Relaxed crystal structures

PbFeGe3O7(OH)2·H2O (P21/m), relaxed in r2SCAN+U:
{"group": "P2_1/m", "cell": {"a": 5.414, "b": 13.59, "c": 5.91, "beta": 111.95}, "sites": [["Pb", "2e", 0.3234, 0.25, 0.149], ["Fe", "2a", 0, 0, 0], ["Ge", "2d", 0.5, 0, 0.5], ["Ge", "4f", 0.0023, 0.629, 0.464], ["O", "2e", 0.0735, 0.25, 0.4739], ["O", "2e", 0.6834, 0.25, 0.9559], ["O", "4f", 0.1387, 0.1129, 0.8514], ["O", "4f", 0.1596, 0.0616, 0.3749], ["O", "4f", 0.3469, 0.6111, 0.5999], ["O", "4f", 0.3965, 0.5565, 0.1893], ["H", "4f", 0.3457, 0.6906, 0.1447], ["H", "4f", 0.4552, 0.0601, 0.867]]}

FeO(OH) (Pnma), relaxed in r2SCAN+U:
{"group": "Pbnm", "cell": {"a": 4.615, "b": 9.986, "c": 3.027}, "sites": [["Fe", "4c", 0.0521, 0.8536, 0.25], ["O", "4c", 0.6999, 0.1987, 0.25], ["O", "4c", 0.1963, 0.0542, 0.25], ["H", "4c", 0.398, 0.0859, 0.25]]}

LiNi2FeO4 (I4/mmm), relaxed in r2SCAN+U:
{"group": "I4/mmm", "cell": {"a": 4.131, "c": 8.413}, "sites": [["Li", "2a", 0, 0, 0], ["Ni", "4d", 0, 0.5, 0.25], ["Fe", "2b", 0, 0, 0.5], ["O", "4c", 0, 0.5, 0], ["O", "4e", 0, 0, 0.2614]]}

Li4Ni3FeO8 (R-3m), relaxed in r2SCAN+U:
{"group": "R-3m", "cell": {"a": 5.763, "c": 14.242}, "sites": [["Fe", "3a", 0, 0, 0], ["Ni", "9e", 0.5, 0, 0], ["Li", "3b", 0, 0, 0.5], ["Li", "9d", 0.5, 0, 0.5], ["O", "6c", 0, 0, 0.2474], ["O", "18h", 0.4927, 0.5073, 0.2614]]}

Li4Ni3FeO8 (P-1), relaxed in r2SCAN+U:
{"group": "P-1", "cell": {"a": 5.841, "b": 5.801, "c": 5.765, "alpha": 60.72, "beta": 59.57, "gamma": 58.88}, "sites": [["Fe", "1a", 0, 0, 0], ["Ni", "1e", 0.5, 0.5, 0], ["Ni", "1f", 0.5, 0, 0.5], ["Ni", "1g", 0, 0.5, 0.5], ["Li", "1b", 0, 0, 0.5], ["Li", "1c", 0, 0.5, 0], ["Li", "1d", 0.5, 0, 0], ["Li", "1h", 0.5, 0.5, 0.5], ["O", "2i", 0.7384, 0.2712, 0.2234], ["O", "2i", 0.2367, 0.7221, 0.2569], ["O", "2i", 0.265, 0.2189, 0.7499], ["O", "2i", 0.2492, 0.2448, 0.2841]]}

Li4Ni3FeO8 (P-1), relaxed in r2SCANh:
{"group": "P-1", "cell": {"a": 5.818, "b": 5.778, "c": 5.741, "alpha": 60.65, "beta": 59.42, "gamma": 58.75}, "sites": [["Fe", "1a", 0, 0, 0], ["Ni", "1e", 0.5, 0.5, 0], ["Ni", "1f", 0.5, 0, 0.5], ["Ni", "1g", 0, 0.5, 0.5], ["Li", "1b", 0, 0, 0.5], ["Li", "1c", 0, 0.5, 0], ["Li", "1d", 0.5, 0, 0], ["Li", "1h", 0.5, 0.5, 0.5], ["O", "2i", 0.7376, 0.2724, 0.2225], ["O", "2i", 0.2369, 0.7195, 0.2571], ["O", "2i", 0.2641, 0.2184, 0.7506], ["O", "2i", 0.2504, 0.2431, 0.2865]]}

LiNi2FeO4 (I4/mmm), relaxed in r2SCANh:
{"group": "I4/mmm", "cell": {"a": 4.112, "c": 8.358}, "sites": [["Li", "2a", 0, 0, 0], ["Ni", "4d", 0, 0.5, 0.25], ["Fe", "2b", 0, 0, 0.5], ["O", "4c", 0, 0.5, 0], ["O", "4e", 0, 0, 0.261]]}

Li2Ni5FeO8 (Cmmm), relaxed in r2SCAN+U:
{"group": "Cmmm", "cell": {"a": 8.388, "b": 5.814, "c": 5.813}, "sites": [["Fe", "2a", 0, 0, 0], ["Ni", "2c", 0.5, 0, 0.5], ["Li", "2b", 0.5, 0, 0], ["Li", "2d", 0, 0, 0.5], ["Ni", "8m", 0.25, 0.25, 0.2512], ["O", "8n", 0, 0.2429, 0.2454], ["O", "4g", 0.2403, 0, 0], ["O", "4h", 0.2671, 0, 0.5]]}

Li3Ni5FeO9 (Imm2), relaxed in r2SCAN+U:
{"group": "Imm2", "cell": {"a": 2.925, "b": 12.18, "c": 8.801}, "sites": [["Li", "2a", 0, 0, 0], ["Li", "4d", 0, 0.3311, 0.0124], ["Fe", "2a", 0, 0, 0.3459], ["Ni", "4d", 0, 0.3332, 0.3442], ["Ni", "2a", 0, 0, 0.6742], ["Ni", "4d", 0, 0.3325, 0.669], ["O", "2b", 0, 0.5, 0.0033], ["O", "4d", 0, 0.1673, 0.0068], ["O", "2b", 0, 0.5, 0.3335], ["O", "4d", 0, 0.1651, 0.3277], ["O", "2b", 0, 0.5, 0.6836], ["O", "4d", 0, 0.1682, 0.6879]]}

Li4Ni4FeO9 (C2/m), relaxed in r2SCAN+U:
{"group": "C2/m", "cell": {"a": 9.235, "b": 4.07, "c": 8.732, "beta": 111.28}, "sites": [["Fe", "2a", 0, 0, 0], ["Ni", "4i", 0.3376, 0, 0.1172], ["Li", "4i", 0.6771, 0, 0.2238], ["Li", "4i", 0.0061, 0, 0.3355], ["Ni", "4i", 0.3327, 0, 0.4449], ["O", "2b", 0, 0.5, 0], ["O", "4i", 0.8402, 0, 0.1041], ["O", "4i", 0.1738, 0, 0.2213], ["O", "4i", 0.4886, 0, 0.3508], ["O", "4i", 0.8175, 0, 0.4539]]}

Li3Ni4FeO8 (I4/mmm), relaxed in r2SCAN+U:
{"group": "I4/mmm", "cell": {"a": 5.799, "c": 8.216}, "sites": [["Fe", "2a", 0, 0, 0], ["Li", "2b", 0, 0, 0.5], ["Li", "4c", 0, 0.5, 0], ["Ni", "8f", 0.25, 0.25, 0.25], ["O", "4d", 0, 0.5, 0.25], ["O", "4e", 0, 0, 0.2556], ["O", "8h", 0.23, 0.23, 0]]}

Li3Ni5FeO9 (C2/m), relaxed in r2SCAN+U:
{"group": "C2/m", "cell": {"a": 15.032, "b": 8.798, "c": 5.028, "beta": 108.8}, "sites": [["Li", "4g", 0, 0.1636, 0], ["Li", "8j", 0.3294, 0.1649, -0.0105], ["Ni", "2b", 0, 0.5, 0], ["Ni", "4i", 0.8343, 0, 0.0054], ["Ni", "2c", 0, 0, 0.5], ["Fe", "4i", 0.3322, 0, 0.4925], ["Ni", "4h", 0, 0.3302, 0.5], ["Ni", "8j", 0.3348, 0.3321, 0.5044], ["O", "4i", 0.0798, 0, 0.2679], ["O", "4i", 0.4187, 0, 0.2497], ["O", "4i", 0.754, 0, 0.271], ["O", "8j", 0.0841, 0.3419, 0.2526], ["O", "8j", 0.4227, 0.3489, 0.2745], ["O", "8j", 0.7507, 0.3384, 0.2553]]}
